Relaxed structures from a DFT study of these cases:
- Re on Co's site in CoSi (P213)
- Re on Si's site in CoSi (P213)

They can include metastable forms and reference structures, such as a clean host or a free molecule. Learned potentials proposed many of the starting structures, and made any amorphous part.

A periodic cell (Co107ReSi108, net moment 1.8 μB), relaxed in r2SCAN:
216
Lattice="13.1487 0 0 0 13.1487 0 0 0 13.1487" pbc="T T T"
Re 0.606 0.606 0.606
Co 5.034 0.632 0.642
Co 9.39 0.632 0.645
Co 0.642 5.034 0.632
Co 5.026 5.024 0.639
Co 9.4 5.026 0.638
Co 0.645 9.39 0.632
Co 5.03 9.396 0.636
Co 9.401 9.398 0.637
Si 1.528 2.925 0.681
Si 5.892 2.879 0.686
Si 10.249 2.885 0.69
Si 1.512 7.257 0.685
Si 5.893 7.257 0.686
Si 10.271 7.257 0.684
Si 1.548 11.564 0.721
Si 5.898 11.636 0.689
Si 10.261 11.635 0.692
Si 2.925 0.681 1.528
Si 7.257 0.685 1.512
Si 11.564 0.721 1.548
Si 2.883 5.074 1.51
Si 7.26 5.069 1.507
Si 11.639 5.076 1.503
Si 2.892 9.435 1.51
Si 7.261 9.446 1.507
Si 11.639 9.435 1.503
Co 3.76 2.841 1.555
Co 8.122 2.831 1.557
Co 12.482 2.857 1.569
Co 3.751 7.211 1.555
Co 8.128 7.211 1.554
Co 12.511 7.212 1.554
Co 3.77 11.574 1.571
Co 8.123 11.589 1.557
Co 12.497 11.555 1.608
Co 5.939 3.748 2.834
Co 1.555 3.76 2.841
Co 10.316 3.75 2.834
Co 1.557 8.122 2.831
Co 5.939 8.123 2.832
Co 10.316 8.123 2.83
Co 5.941 12.509 2.837
Co 10.303 12.503 2.848
Si 0.681 1.528 2.925
Si 5.074 1.51 2.883
Si 9.435 1.51 2.892
Si 0.686 5.892 2.879
Si 5.071 5.889 2.88
Si 9.451 5.89 2.879
Si 0.69 10.249 2.885
Si 5.079 10.263 2.883
Si 9.447 10.265 2.878
Co 1.569 12.482 2.857
Si 3.7 3.7 3.7
Si 8.078 3.701 3.702
Si 12.457 3.708 3.71
Co 2.834 5.939 3.748
Co 7.213 5.936 3.747
Co 11.593 5.94 3.747
Si 3.702 8.078 3.701
Si 8.081 8.078 3.699
Si 12.461 8.078 3.7
Co 7.214 10.314 3.748
Co 11.585 10.316 3.747
Si 3.71 12.457 3.708
Si 8.077 12.46 3.704
Si 12.454 12.47 3.712
Co 2.841 1.555 3.76
Co 7.211 1.555 3.751
Co 11.574 1.571 3.77
Co 2.834 10.316 3.75
Co 0.632 0.642 5.034
Co 5.024 0.639 5.026
Co 9.396 0.636 5.03
Co 0.639 5.026 5.024
Co 5.023 5.023 5.023
Co 9.402 5.025 5.024
Co 0.638 9.4 5.026
Co 5.024 9.402 5.025
Co 9.404 9.402 5.024
Si 1.51 2.883 5.074
Si 5.889 2.88 5.071
Si 10.263 2.883 5.079
Si 1.507 7.26 5.069
Si 5.89 7.259 5.07
Si 10.27 7.26 5.07
Si 1.503 11.639 5.076
Si 5.891 11.64 5.072
Si 10.269 11.64 5.076
Si 2.879 0.686 5.892
Si 7.257 0.686 5.893
Si 11.636 0.689 5.898
Co 3.748 2.834 5.939
Co 8.123 2.832 5.939
Co 12.509 2.837 5.941
Si 2.88 5.071 5.889
Si 7.259 5.07 5.89
Si 11.64 5.072 5.891
Co 3.747 7.213 5.936
Co 8.127 7.213 5.937
Co 12.51 7.213 5.936
Si 7.26 9.449 5.891
Si 2.879 9.451 5.89
Si 11.642 9.45 5.89
Co 3.747 11.593 5.94
Co 8.124 11.593 5.94
Co 12.507 11.596 5.94
Co 5.936 3.747 7.213
Co 10.314 3.748 7.214
Co 1.555 3.751 7.211
Co 1.554 8.128 7.211
Co 5.937 8.127 7.213
Co 10.317 8.127 7.212
Co 1.554 12.511 7.212
Co 5.936 12.51 7.213
Co 10.313 12.509 7.214
Si 0.685 1.512 7.257
Si 5.069 1.507 7.26
Si 9.446 1.507 7.261
Si 0.686 5.893 7.257
Si 5.07 5.89 7.259
Si 9.449 5.891 7.26
Si 0.684 10.271 7.257
Si 5.07 10.27 7.26
Si 9.448 10.269 7.259
Co 2.831 1.557 8.122
Co 7.211 1.554 8.128
Co 11.589 1.557 8.123
Si 3.701 3.702 8.078
Si 8.078 3.699 8.081
Si 12.46 3.704 8.077
Co 2.832 5.939 8.123
Co 7.213 5.937 8.127
Co 11.593 5.94 8.124
Si 3.699 8.081 8.078
Si 8.079 8.079 8.079
Si 12.462 8.08 8.077
Co 2.83 10.316 8.123
Co 7.212 10.317 8.127
Co 11.592 10.315 8.124
Si 3.7 12.461 8.078
Si 8.077 12.462 8.08
Si 12.458 12.464 8.076
Co 0.632 0.645 9.39
Co 5.026 0.638 9.4
Co 9.398 0.637 9.401
Si 1.51 2.892 9.435
Si 10.265 2.878 9.447
Co 0.636 5.03 9.396
Co 5.025 5.024 9.402
Co 9.402 5.024 9.404
Si 1.507 7.261 9.446
Si 5.891 7.26 9.449
Si 10.269 7.259 9.448
Co 0.637 9.401 9.398
Co 5.024 9.404 9.402
Co 9.4 9.4 9.4
Si 1.503 11.639 9.435
Si 10.262 11.638 9.441
Si 5.89 2.879 9.451
Si 5.89 11.642 9.45
Si 2.885 0.69 10.249
Si 7.257 0.684 10.271
Si 11.635 0.692 10.261
Co 3.75 2.834 10.316
Co 8.123 2.83 10.316
Co 12.503 2.848 10.303
Si 2.883 5.079 10.263
Si 7.26 5.07 10.27
Si 11.64 5.076 10.269
Co 3.748 7.214 10.314
Co 8.127 7.212 10.317
Co 12.509 7.214 10.313
Si 2.878 9.447 10.265
Si 7.259 9.448 10.269
Si 11.638 9.441 10.262
Co 3.747 11.585 10.316
Co 8.124 11.592 10.315
Co 12.505 11.581 10.297
Si 0.721 1.548 11.564
Si 5.076 1.503 11.639
Si 9.435 1.503 11.639
Co 5.94 3.747 11.593
Co 10.316 3.747 11.585
Co 1.571 3.77 11.574
Si 0.689 5.898 11.636
Si 5.072 5.891 11.64
Si 9.45 5.89 11.642
Co 1.557 8.123 11.589
Co 5.94 8.124 11.593
Co 10.315 8.124 11.592
Si 0.692 10.261 11.635
Si 5.076 10.269 11.64
Si 9.441 10.262 11.638
Co 1.608 12.497 11.555
Co 5.94 12.507 11.596
Co 10.297 12.505 11.581
Si 12.402 12.402 12.402
Co 2.857 1.569 12.482
Co 7.212 1.554 12.511
Co 11.555 1.608 12.497
Si 3.708 3.71 12.457
Si 8.078 3.7 12.461
Si 12.47 3.712 12.454
Co 2.837 5.941 12.509
Co 7.213 5.936 12.51
Co 11.596 5.94 12.507
Si 3.704 8.077 12.46
Si 8.08 8.077 12.462
Si 12.464 8.076 12.458
Co 2.848 10.303 12.503
Co 7.214 10.313 12.509
Co 11.581 10.297 12.505
Si 3.712 12.454 12.47
Si 8.076 12.458 12.464

A periodic cell (Co108ReSi107), relaxed in r2SCAN:
216
Lattice="13.1487 0 0 0 13.1487 0 0 0 13.1487" pbc="T T T"
Co 0.625 0.625 0.625
Co 5.02 0.641 0.635
Co 9.398 0.639 0.637
Si 1.471 2.859 0.646
Co 0.635 5.02 0.641
Co 5.023 5.01 0.642
Co 9.404 5.022 0.637
Co 0.637 9.398 0.639
Co 5.023 9.405 0.64
Co 9.402 9.406 0.64
Si 5.895 2.864 0.66
Si 10.265 2.875 0.679
Si 1.504 7.255 0.684
Si 5.89 7.261 0.688
Si 10.27 7.262 0.683
Si 1.497 11.629 0.677
Si 5.888 11.643 0.685
Si 10.267 11.641 0.683
Si 2.859 0.646 1.471
Si 7.255 0.684 1.504
Si 11.629 0.677 1.497
Co 3.697 2.8 1.502
Co 12.493 2.823 1.539
Si 2.873 5.053 1.508
Si 7.268 5.077 1.501
Si 11.637 5.067 1.502
Co 12.501 7.217 1.547
Si 2.876 9.448 1.502
Si 7.257 9.452 1.507
Si 11.639 9.451 1.505
Co 3.741 11.587 1.545
Co 8.121 2.828 1.556
Co 3.744 7.21 1.554
Co 8.128 7.217 1.557
Co 8.123 11.597 1.554
Co 12.506 11.592 1.551
Co 1.502 3.697 2.8
Co 5.96 3.728 2.809
Co 10.315 3.742 2.826
Co 1.556 8.121 2.828
Co 5.933 8.127 2.837
Co 10.318 8.129 2.83
Co 1.539 12.493 2.823
Co 5.928 12.516 2.831
Co 10.313 12.508 2.829
Si 0.646 1.471 2.859
Si 5.053 1.508 2.873
Si 9.448 1.502 2.876
Si 0.66 5.895 2.864
Si 5.085 5.896 2.882
Si 9.456 5.892 2.875
Si 0.679 10.265 2.875
Si 5.068 10.275 2.876
Si 9.448 10.274 2.877
Co 2.8 1.502 3.697
Co 11.587 1.545 3.741
Co 7.21 1.554 3.744
Re 3.749 3.749 3.749
Si 8.101 3.7 3.7
Si 12.452 3.692 3.693
Co 7.227 5.943 3.747
Co 11.596 5.936 3.743
Co 2.809 5.96 3.728
Si 3.7 8.101 3.7
Si 8.087 8.088 3.7
Si 12.461 8.082 3.697
Co 2.826 10.315 3.742
Co 7.209 10.32 3.745
Co 11.592 10.316 3.744
Si 3.693 12.452 3.692
Si 8.076 12.466 3.698
Si 12.455 12.456 3.698
Co 0.641 0.635 5.02
Co 5.01 0.642 5.023
Co 9.405 0.64 5.023
Co 0.642 5.023 5.01
Co 9.414 5.027 5.024
Co 0.637 9.404 5.022
Co 5.024 9.414 5.027
Co 9.407 9.411 5.023
Si 1.508 2.873 5.053
Si 5.896 2.882 5.085
Si 10.275 2.876 5.068
Co 5.129 5.129 5.129
Si 1.501 7.268 5.077
Si 5.924 7.302 5.088
Si 10.28 7.268 5.069
Si 1.502 11.637 5.067
Si 5.888 11.649 5.069
Si 10.271 11.644 5.068
Si 2.864 0.66 5.895
Si 7.261 0.688 5.89
Si 11.643 0.685 5.888
Co 8.127 2.837 5.933
Co 12.516 2.831 5.928
Si 2.882 5.085 5.896
Si 7.302 5.088 5.924
Si 11.649 5.069 5.888
Co 3.747 7.227 5.943
Co 8.149 7.234 5.945
Co 12.512 7.214 5.937
Si 2.875 9.456 5.892
Si 7.267 9.463 5.896
Si 11.644 9.454 5.89
Co 3.743 11.596 5.936
Co 8.127 11.604 5.935
Co 12.509 11.597 5.935
Co 3.728 2.809 5.96
Co 1.554 3.744 7.21
Co 5.943 3.747 7.227
Co 10.32 3.745 7.209
Co 1.557 8.128 7.217
Co 5.945 8.149 7.234
Co 10.326 8.133 7.218
Co 1.547 12.501 7.217
Co 5.937 12.512 7.214
Co 10.319 12.512 7.212
Si 0.684 1.504 7.255
Si 5.077 1.501 7.268
Si 9.452 1.507 7.257
Si 0.688 5.89 7.261
Si 5.088 5.924 7.302
Si 9.463 5.896 7.267
Si 0.683 10.27 7.262
Si 5.069 10.28 7.268
Si 9.453 10.277 7.262
Co 2.828 1.556 8.121
Co 7.217 1.557 8.128
Co 11.597 1.554 8.123
Si 3.7 3.7 8.101
Si 8.088 3.7 8.087
Si 12.466 3.698 8.076
Co 2.837 5.933 8.127
Co 7.234 5.945 8.149
Co 11.604 5.935 8.127
Si 3.7 8.087 8.088
Si 8.09 8.09 8.09
Si 12.466 8.081 8.083
Co 2.83 10.318 8.129
Co 7.218 10.326 8.133
Co 11.597 10.319 8.128
Si 3.697 12.461 8.082
Si 8.083 12.466 8.081
Si 12.461 12.463 8.08
Co 0.639 0.637 9.398
Co 5.022 0.637 9.404
Co 9.406 0.64 9.402
Si 1.502 2.876 9.448
Si 10.274 2.877 9.448
Co 0.64 5.023 9.405
Co 5.027 5.024 9.414
Co 9.411 5.023 9.407
Co 0.64 9.402 9.406
Co 5.023 9.407 9.411
Co 9.409 9.409 9.409
Si 5.892 2.875 9.456
Si 1.507 7.257 9.452
Si 5.896 7.267 9.463
Si 10.277 7.262 9.453
Si 1.505 11.639 9.451
Si 5.89 11.644 9.454
Si 10.272 11.644 9.451
Si 2.875 0.679 10.265
Si 7.262 0.683 10.27
Si 11.641 0.683 10.267
Co 3.742 2.826 10.315
Co 8.129 2.83 10.318
Co 12.508 2.829 10.313
Si 2.876 5.068 10.275
Si 7.268 5.069 10.28
Si 11.644 5.068 10.271
Co 3.745 7.209 10.32
Co 8.133 7.218 10.326
Co 12.512 7.212 10.319
Si 2.877 9.448 10.274
Si 7.262 9.453 10.277
Si 11.644 9.451 10.272
Co 3.744 11.592 10.316
Co 8.128 11.597 10.319
Co 12.51 11.595 10.316
Si 0.677 1.497 11.629
Si 5.067 1.502 11.637
Si 9.451 1.505 11.639
Co 1.545 3.741 11.587
Co 5.936 3.743 11.596
Co 10.316 3.744 11.592
Si 0.685 5.888 11.643
Si 5.069 5.888 11.649
Si 9.454 5.89 11.644
Co 1.554 8.123 11.597
Co 5.935 8.127 11.604
Co 10.319 8.128 11.597
Si 0.683 10.267 11.641
Si 5.068 10.271 11.644
Si 9.451 10.272 11.644
Co 1.551 12.506 11.592
Co 5.935 12.509 11.597
Co 10.316 12.51 11.595
Co 2.823 1.539 12.493
Co 7.217 1.547 12.501
Co 11.592 1.551 12.506
Si 3.692 3.693 12.452
Si 8.082 3.697 12.461
Si 12.456 3.698 12.455
Co 2.831 5.928 12.516
Co 7.214 5.937 12.512
Co 11.597 5.935 12.509
Si 3.698 8.076 12.466
Si 8.081 8.083 12.466
Si 12.463 8.08 12.461
Co 2.829 10.313 12.508
Co 7.212 10.319 12.512
Co 11.595 10.316 12.51
Si 3.698 12.455 12.456
Si 8.08 12.461 12.463
Si 12.457 12.457 12.457
